Relaxed structures from a DFT study of cleavage through a sheet of Ni on Co sites in the (0001) plane of Co (P63/mmc); 4.78 Ni per nm² or 1 per 4 primitive cells of the plane, neutral cell, cut between atomic planes 1.98 Å apart

They can include metastable forms, forms that only their symmetry keeps from distorting, and reference structures, such as a clean host or a free molecule. Many lattices were held, and may come from another functional. Learned potentials proposed many of the starting structures, and made any amorphous part.

A slab (31 Co and 1 Ni atoms, net moment 51 μB), relaxed in PBEsol with the first 8 atoms held:
32
Lattice="4.9146 0 0 2.4573 4.2562 0 0 0 26.4" pbc="T T F"
Co 1.229 0.709 12.203
Co 3.686 0.709 12.203
Co 2.457 2.837 12.203
Co 4.915 2.837 12.203
Co 2.457 1.418 14.188
Co 4.915 1.418 14.188
Co 3.686 3.547 14.188
Co 6.143 3.547 14.188
Co 2.457 1.418 6.291
Co 4.915 1.418 6.291
Co 3.686 3.547 6.291
Co 6.143 3.547 6.291
Co 1.229 0.709 8.219
Co 3.686 0.709 8.221
Co 2.457 2.837 8.219
Co 4.915 2.837 8.219
Co 2.457 1.418 10.232
Co 4.915 1.418 10.232
Co 3.686 3.547 10.234
Co 6.143 3.546 10.232
Co 1.229 0.711 16.165
Co 3.686 0.709 16.153
Co 2.455 2.836 16.165
Co 4.917 2.836 16.165
Co 2.461 1.417 18.168
Co 4.911 1.417 18.168
Co 3.686 3.547 18.155
Co 6.143 3.55 18.168
Co 1.229 0.712 20.088
Ni 3.686 0.709 20.122
Co 2.455 2.836 20.088
Co 4.917 2.836 20.088

A periodic cell of the crystal with a sheet of the guest (Co31Ni, net moment 50 μB), relaxed in PBEsol with its height free:
{"group": "P-6m2", "cell": {"a": 4.915, "c": 15.889}, "sites": [["Co", "1c", "1/3", "2/3", 0], ["Co", "2h", "1/3", "2/3", 0.2492], ["Co", "2i", "2/3", "1/3", 0.1247], ["Co", "2i", "2/3", "1/3", 0.3747], ["Co", "3j", 0.3338, 0.1669, 0], ["Co", "3k", 0.3319, 0.166, 0.5], ["Co", "6n", 0.1666, 0.3332, 0.125], ["Co", "6n", 0.1668, 0.3336, 0.3748], ["Co", "6n", 0.3331, 0.1665, 0.2504], ["Ni", "1d", "1/3", "2/3", 0.5]]}
